Crystal record: YTa3Al8 (R3m)

YTa3Al8 was built from YZr3Al8 (R3m; itself a constructed crystal) by replacing Zr by Ta.

The DFT code relaxed the cell in r2SCAN, with the DFT code's soft PAW datasets, plane waves to 500 eV, Gaussian smearing of 0.1 eV. A copy was also relaxed with the hybrid HSE06.

Computing times, on virtual CPUs of a shared AMD EPYC server
Method | k-points | One run
r2SCAN | 7×7×7 | 93 s on 1 CPU
r2SCAN+SOC | 7×7×7 | 92 s on 2 CPUs
HSE06 | 7×7×7 | 76 s on 8 CPUs
One run is the wall time to compute the 12-atom cell from scratch, at fixed geometry with those k-points, plus any analysis of its bands, orbitals and charges, which differs between methods.

The resistivity is only the part that phonons cause in a perfect, ordered crystal, by the Boltzmann equation with harmonic phonons and no thermal expansion. In tests, half of 74 compounds measured 1.1 to 2 times r2SCAN's value, or 1.2 to 2.1 times PBEsol's, in part from their defects. A quarter measured more, carbides often several times as much, and a few about a third less than was computed. Spin-orbit coupling is left out, and can matter with Ta: in tests with Ta, W, Re, Ir and Pt, leaving it out put the resistivity 4 to 36% low. The mean over directions is the inverse of the mean conductivity, and is near a polycrystal's value. HSE06 tends to make a metal's bands too wide and its moments too large, so a GGA is often nearer to measurement.

The crystal is trigonal (R3m). Its primitive cell in POSCAR format:
YTa3Al8
1.0
-2.5924 4.4901 0
2.5924 4.4901 0
2.5924 -1.4967 -8.5719
Al Y Ta
8 1 3
Direct
0.624 0.688 0.936
0.6272 0.1864 0.4408
0.1305 0.4347 0.1986
0.6333 0.932 0.1986
0.6333 0.4347 0.1986
0.1235 0.9383 0.6823
0.6206 0.4412 0.6823
0.6206 0.9383 0.6823
0.9991 0.0004 0.9987
0.2557 0.8722 0.3835
0.0032 0.4984 0.5049
0.2319 0.3841 0.8478

Property | Method and value
Formation energy (eV/atom) | r2SCAN gives −0.288, HSE06 gives −0.288
Volume per atom (Å³) | r2SCAN gives 16.63, HSE06 gives 16.64
Resistivity from phonons at 300 K (mean over directions), in μΩ cm | r2SCAN gives 52.1

It has no band gap in r2SCAN. It has none in HSE06 either.

At 0 K, r2SCAN finds no imaginary vibration in a supercell of 96 atoms.